Relaxed crystal structures

BaLaCoO4 (P4/nmm), relaxed in r2SCAN:
{"group": "P4/nmm", "origin": 2, "cell": {"a": 3.863, "c": 12.789}, "sites": [["Ba", "2c", 0.25, 0.25, 0.8902], ["La", "2c", 0.25, 0.25, 0.6096], ["Co", "2c", 0.25, 0.25, 0.255], ["O", "2c", 0.25, 0.25, 0.1059], ["O", "2c", 0.25, 0.25, 0.4205], ["O", "4f", 0.75, 0.25, 0.2693]]}

TlBa2CoO5 (P4/mmm), relaxed in r2SCAN:
{"group": "P4/mmm", "cell": {"a": 3.731, "c": 9.897}, "sites": [["Tl", "1a", 0, 0, 0], ["Ba", "2h", 0.5, 0.5, 0.272], ["Co", "1b", 0, 0, 0.5], ["O", "2e", 0, 0.5, 0.5], ["O", "2g", 0, 0, 0.211], ["O", "1c", 0.5, 0.5, 0]]}

Ca4CoO5 (R-3m), relaxed in r2SCAN:
{"group": "R-3m", "cell": {"a": 3.323, "c": 40.014}, "sites": [["Co", "3a", 0, 0, 0], ["Ca", "6c", 0, 0, 0.2017], ["Ca", "6c", 0, 0, 0.395], ["O", "6c", 0, 0, 0.0967], ["O", "6c", 0, 0, 0.3057], ["O", "3b", 0, 0, 0.5]]}

Ra4CoO5 (P4/nmm), relaxed in r2SCAN:
{"group": "P4/nmm", "origin": 2, "cell": {"a": 4.029, "c": 25.157}, "sites": [["O", "2a", 0.75, 0.25, 0], ["Co", "2c", 0.25, 0.25, 0.0259], ["O", "2c", 0.25, 0.25, 0.1046], ["Ra", "2c", 0.25, 0.25, 0.9014], ["Ra", "2c", 0.25, 0.25, 0.2143], ["O", "2c", 0.25, 0.25, 0.7875], ["O", "2c", 0.25, 0.25, 0.3295], ["Ra", "2c", 0.25, 0.25, 0.6715], ["Ra", "2c", 0.25, 0.25, 0.4428], ["O", "2c", 0.25, 0.25, 0.5581]]}

Ba4CoO5 (P4/nmm), relaxed in PBE+U:
{"group": "P4/nmm", "origin": 2, "cell": {"a": 3.959, "c": 24.556}, "sites": [["O", "2a", 0.75, 0.25, 0], ["Co", "2c", 0.25, 0.25, 0.0276], ["O", "2c", 0.25, 0.25, 0.1103], ["Ba", "2c", 0.25, 0.25, 0.897], ["Ba", "2c", 0.25, 0.25, 0.2174], ["O", "2c", 0.25, 0.25, 0.7847], ["O", "2c", 0.25, 0.25, 0.3314], ["Ba", "2c", 0.25, 0.25, 0.6695], ["Ba", "2c", 0.25, 0.25, 0.4434], ["O", "2c", 0.25, 0.25, 0.5573]]}

Ba7Co2O10 (I4/mmm), relaxed in r2SCAN:
{"group": "I4/mmm", "cell": {"a": 3.938, "c": 43.662}, "sites": [["Ba", "2b", 0, 0, 0.5], ["Ba", "4e", 0, 0, 0.4102], ["Ba", "4e", 0, 0, 0.1555], ["Ba", "4e", 0, 0, 0.2817], ["Co", "4e", 0, 0, 0.0503], ["O", "8g", 0, 0.5, 0.0431], ["O", "4e", 0, 0, 0.0942], ["O", "4e", 0, 0, 0.3447], ["O", "4e", 0, 0, 0.2183]]}

Ra3CoO4 (R-3c), relaxed in r2SCAN:
{"group": "R-3c", "cell": {"a": 8.07, "c": 17.276}, "sites": [["Ra", "18e", 0.4162, 0, 0.25], ["Co", "6a", 0, 0, 0.25], ["O", "6b", 0, 0, 0], ["O", "18e", 0.7727, 0, 0.25]]}

Ba3CoO4 (R-3c), relaxed in r2SCAN:
{"group": "R-3c", "cell": {"a": 7.862, "c": 16.682}, "sites": [["Ba", "18e", 0.4166, 0, 0.25], ["Co", "6a", 0, 0, 0.25], ["O", "6b", 0, 0, 0], ["O", "18e", 0.7674, 0, 0.25]]}

Ba7Co2O10 (Cmce), relaxed in r2SCAN:
{"group": "Cmce", "cell": {"a": 43.614, "b": 5.612, "c": 5.612}, "sites": [["Ba", "4a", 0, 0, 0], ["Ba", "8d", 0.0907, 0, 0], ["Ba", "8d", 0.2185, 0, 0], ["Ba", "8d", 0.3441, 0, 0], ["Co", "8d", 0.449, 0, 0], ["O", "8d", 0.1552, 0, 0], ["O", "8d", 0.2812, 0, 0], ["O", "8d", 0.4046, 0, 0], ["O", "16g", 0.0426, 0.2234, 0.2766]]}
